Relaxed structures from a DFT study of P on Si's site next to a vacancy of Si in SiO2 (P3221)

They can include metastable forms, forms that only their symmetry keeps from distorting, and reference structures, such as a clean host or a free molecule. Many lattices were held, and may come from another functional. Learned potentials proposed many of the starting structures, and made any amorphous part.

A supercell with the defect (48 O, 1 P and 22 Si atoms, charge -3), relaxed in r2SCAN:
71
Lattice="0 -8.5203 -5.416 0 8.5203 -5.416 9.8384 0 -5.416" pbc="T T T"
Si 8.66 1.958 -14.338
O 8.018 0.61 -13.713
O 6.192 -1.129 -13.181
O 8.705 3.095 -13.184
Si 9.646 4.255 -12.558
Si 7.156 -0.031 -12.517
O 8.654 -3.173 -12.098
O 8.637 5.392 -12.004
O 6.341 1.118 -11.767
O 3.116 -0.583 -11.491
O 6.028 3.701 -11.549
O 8.134 -0.728 -11.435
Si 8.578 -2.146 -10.799
Si 3.723 -1.904 -10.837
Si 8.627 6.513 -10.845
Si 6.429 2.377 -10.74
O 7.723 -6.074 -10.154
O 5.144 -1.681 -10.099
O 7.919 2.566 -10.14
O 7.494 -2.702 -9.755
O 2.727 -2.499 -9.697
O 7.663 6.134 -9.611
O 5.449 1.995 -9.504
Si 3.903 2.562 -9.476
O 0.325 1.551 -9.298
O 2.904 1.309 -9.188
Si 1.322 -2.073 -9.07
Si 8.962 2.033 -9.005
Si 6.179 6.307 -8.98
Si 6.1 -2.35 -8.944
Si 1.548 0.928 -8.422
O 1.372 -0.675 -8.294
O 8.276 0.771 -8.296
O 5.855 4.894 -8.274
O 5.544 -3.632 -8.223
O 0.857 -3.292 -8.101
O 6.455 -1.102 -7.955
O 9.139 3.324 -8.004
O 3.79 3.36 -8.039
O 3.835 -5.405 -7.891
Si 7.3 0.046 -7.235
Si 4.789 4.303 -7.212
P 0.011 -4.141 -7.084
O 1.415 1.526 -6.932
Si 4.562 -4.377 -6.836
O 3.846 -2.937 -6.588
O 6.336 1.136 -6.554
O 3.904 5.465 -6.546
O 8.182 -0.6 -6.048
O 5.654 3.571 -6.049
O 0.736 -4.604 -5.918
O 3.157 -0.421 -5.87
O 0.711 3.733 -5.893
Si 1.405 2.292 -5.526
O 3.706 -5.149 -5.402
Si 3.655 -1.81 -5.419
Si 6.23 2.221 -5.366
O 0.274 6.618 -4.855
O 2.833 2.519 -4.828
O 0.165 -1.937 -4.703
O 5.165 -1.784 -4.693
O 0.439 1.605 -4.412
O 2.726 -2.583 -4.274
O 5.256 1.727 -4.194
Si 1.303 -2.353 -3.606
Si 3.756 1.967 -3.584
O 3.253 0.581 -2.96
O 0.773 -3.719 -2.885
O 1.377 -1.241 -2.467
Si 2.124 0.096 -1.841
O 1.098 1.17 -1.441

A supercell with the defect (48 O, 1 P and 22 Si atoms, charge -3), relaxed in HSE06:
71
Lattice="0 -8.5203 -5.416 0 8.5203 -5.416 9.8384 0 -5.416" pbc="T T T"
Si 8.656 1.962 -14.334
O 8.013 0.625 -13.697
O 6.199 -1.121 -13.185
O 8.709 3.107 -13.195
Si 9.65 4.257 -12.561
Si 7.157 -0.031 -12.512
O 8.659 -3.175 -12.098
O 8.646 5.385 -11.994
O 6.343 1.103 -11.748
O 6.029 3.684 -11.561
O 3.124 -0.601 -11.499
O 8.138 -0.736 -11.443
Si 8.571 -2.15 -10.803
Si 3.725 -1.913 -10.829
Si 8.625 6.509 -10.843
Si 6.418 2.37 -10.737
O 7.715 -6.083 -10.147
O 5.129 -1.675 -10.074
O 7.902 2.569 -10.131
O 7.478 -2.704 -9.773
O 2.715 -2.505 -9.705
O 7.643 6.141 -9.626
O 5.435 1.997 -9.508
Si 3.897 2.573 -9.482
O 0.317 1.546 -9.289
O 2.892 1.331 -9.186
Si 1.323 -2.071 -9.064
Si 8.954 2.046 -9.008
Si 6.172 6.314 -8.977
Si 6.101 -2.347 -8.94
Si 1.546 0.931 -8.422
O 1.387 -0.671 -8.303
O 8.276 0.796 -8.279
O 5.865 4.904 -8.263
O 5.555 -3.623 -8.211
O 0.87 -3.278 -8.078
O 3.797 3.378 -8.052
O 6.48 -1.099 -7.965
O 9.153 3.339 -8.021
O 3.84 -5.392 -7.901
Si 7.313 0.044 -7.232
Si 4.802 4.3 -7.213
P 0.014 -4.138 -7.085
O 1.415 1.514 -6.928
Si 4.569 -4.376 -6.839
O 3.862 -2.937 -6.585
O 6.339 1.111 -6.537
O 3.928 5.452 -6.525
O 8.2 -0.609 -6.059
O 5.667 3.548 -6.07
O 0.726 -4.615 -5.921
O 3.167 -0.429 -5.883
O 0.713 3.723 -5.906
Si 1.398 2.285 -5.528
O 3.713 -5.146 -5.411
Si 3.651 -1.813 -5.422
Si 6.229 2.209 -5.367
O 2.816 2.514 -4.818
O 0.259 6.608 -4.831
O 0.146 -1.936 -4.693
O 5.143 -1.784 -4.671
O 0.421 1.61 -4.42
O 2.704 -2.586 -4.299
O 5.243 1.734 -4.202
Si 1.296 -2.348 -3.612
Si 3.752 1.974 -3.582
O 0.772 -3.706 -2.88
O 3.262 0.592 -2.95
O 1.392 -1.235 -2.482
Si 2.138 0.09 -1.841
O 1.118 1.155 -1.424

A supercell with the defect (48 O, 1 P and 22 Si atoms, charge -3), relaxed in PBEsol:
71
Lattice="0 -8.5203 -5.416 0 8.5203 -5.416 9.8384 0 -5.416" pbc="T T T"
Si 8.666 1.95 -14.344
O 8.017 0.587 -13.738
O 6.177 -1.141 -13.163
O 8.703 3.072 -13.165
Si 9.65 4.246 -12.553
Si 7.153 -0.029 -12.519
O 8.634 -3.177 -12.098
O 8.631 5.399 -12.021
O 6.333 1.133 -11.779
O 3.062 -0.546 -11.466
O 6.052 3.726 -11.54
O 8.143 -0.712 -11.427
Si 8.575 -2.143 -10.794
Si 3.705 -1.878 -10.842
Si 8.625 6.514 -10.844
Si 6.448 2.387 -10.732
O 7.736 -6.052 -10.162
O 5.138 -1.651 -10.107
O 7.95 2.556 -10.138
O 7.49 -2.697 -9.738
O 2.736 -2.519 -9.691
O 7.677 6.117 -9.594
O 5.469 1.993 -9.486
Si 3.919 2.566 -9.467
O 0.334 1.541 -9.331
O 2.921 1.294 -9.206
Si 1.325 -2.082 -9.065
Si 8.99 2.003 -8.988
Si 6.179 6.304 -8.982
Si 6.079 -2.347 -8.941
Si 1.558 0.925 -8.433
O 1.378 -0.683 -8.275
O 8.272 0.726 -8.317
O 5.849 4.876 -8.291
O 5.527 -3.651 -8.237
O 0.861 -3.309 -8.094
O 3.774 3.344 -8.013
O 9.121 3.31 -7.989
O 3.828 -5.425 -7.864
O 6.412 -1.109 -7.922
Si 7.283 0.046 -7.23
Si 4.778 4.315 -7.207
P 0.004 -4.154 -7.066
O 1.419 1.546 -6.948
Si 4.57 -4.37 -6.83
O 3.842 -2.918 -6.603
O 6.326 1.17 -6.575
O 3.887 5.503 -6.576
O 8.167 -0.584 -6.024
O 5.644 3.607 -6.019
O 0.732 -4.613 -5.888
O 3.137 -0.395 -5.86
O 0.716 3.747 -5.869
Si 1.419 2.294 -5.525
O 3.717 -5.127 -5.392
Si 3.655 -1.791 -5.42
Si 6.231 2.24 -5.362
O 0.285 6.626 -4.865
O 2.855 2.538 -4.832
O 0.177 -1.936 -4.713
O 5.182 -1.759 -4.712
O 0.463 1.572 -4.417
O 2.748 -2.591 -4.261
O 5.272 1.714 -4.179
Si 1.308 -2.369 -3.606
Si 3.761 1.958 -3.578
O 3.257 0.553 -2.971
O 0.781 -3.752 -2.9
O 1.355 -1.264 -2.445
Si 2.09 0.107 -1.865
O 1.041 1.205 -1.545

A supercell with the defect (48 O, 1 P and 22 Si atoms, charge -3), relaxed in RPBE:
71
Lattice="0 -8.5203 -5.416 0 8.5203 -5.416 9.8384 0 -5.416" pbc="T T T"
Si 8.682 1.949 -14.363
O 8.006 0.594 -13.751
O 6.177 -1.159 -13.181
O 8.708 3.096 -13.199
Si 9.662 4.277 -12.598
P 9.813 -4.157 -12.488
Si 7.129 -0.021 -12.535
O 8.645 -3.107 -12.126
O 8.634 5.429 -12.062
O 6.271 1.141 -11.823
O 3.139 -0.531 -11.475
O 6.016 3.735 -11.509
O 8.118 -0.661 -11.405
Si 8.641 6.523 -10.855
Si 8.598 -2.093 -10.794
Si 3.736 -1.882 -10.842
Si 6.405 2.366 -10.736
O 7.767 -6.049 -10.199
O 7.923 2.543 -10.163
O 5.19 -1.673 -10.135
O 7.553 -2.691 -9.71
O 2.766 -2.493 -9.666
O 7.714 6.082 -9.594
O 5.457 1.933 -9.475
Si 3.894 2.498 -9.44
O 0.355 1.51 -9.322
Si 1.322 -2.113 -9.067
O 2.93 1.2 -9.13
Si 8.943 2.011 -8.987
Si 6.197 6.288 -9.011
Si 6.107 -2.367 -8.941
Si 1.54 0.863 -8.376
O 5.538 -3.677 -8.253
O 8.278 0.691 -8.331
O 5.821 4.858 -8.332
O 0.85 -3.409 -8.175
O 1.308 -0.747 -8.202
O 3.758 3.303 -7.988
O 3.793 -5.434 -7.866
O 6.39 -1.123 -7.902
O 9.014 3.287 -7.93
Si 7.27 0.041 -7.228
Si 4.768 4.305 -7.216
O 1.35 1.496 -6.897
Si 4.537 -4.394 -6.823
O 3.798 -2.949 -6.608
O 6.31 1.187 -6.603
O 3.861 5.486 -6.581
O 8.156 -0.562 -6.001
O 3.248 -0.36 -5.972
O 5.67 3.638 -6.022
O 0.707 -4.593 -5.881
O 0.733 3.784 -5.905
Si 3.697 -1.759 -5.466
Si 1.407 2.326 -5.517
O 3.664 -5.192 -5.365
Si 6.245 2.254 -5.377
O 2.869 2.557 -4.863
O 0.316 6.639 -4.898
O 5.243 -1.754 -4.776
O 0.218 -1.851 -4.745
O 0.47 1.64 -4.362
O 2.784 -2.49 -4.255
O 5.291 1.728 -4.181
Si 1.327 -2.31 -3.613
Si 3.763 1.958 -3.6
O 0.798 -3.724 -2.95
O 3.247 0.544 -3.013
O 1.337 -1.238 -2.415
Si 2.119 0.123 -1.838
O 1.103 1.227 -1.445
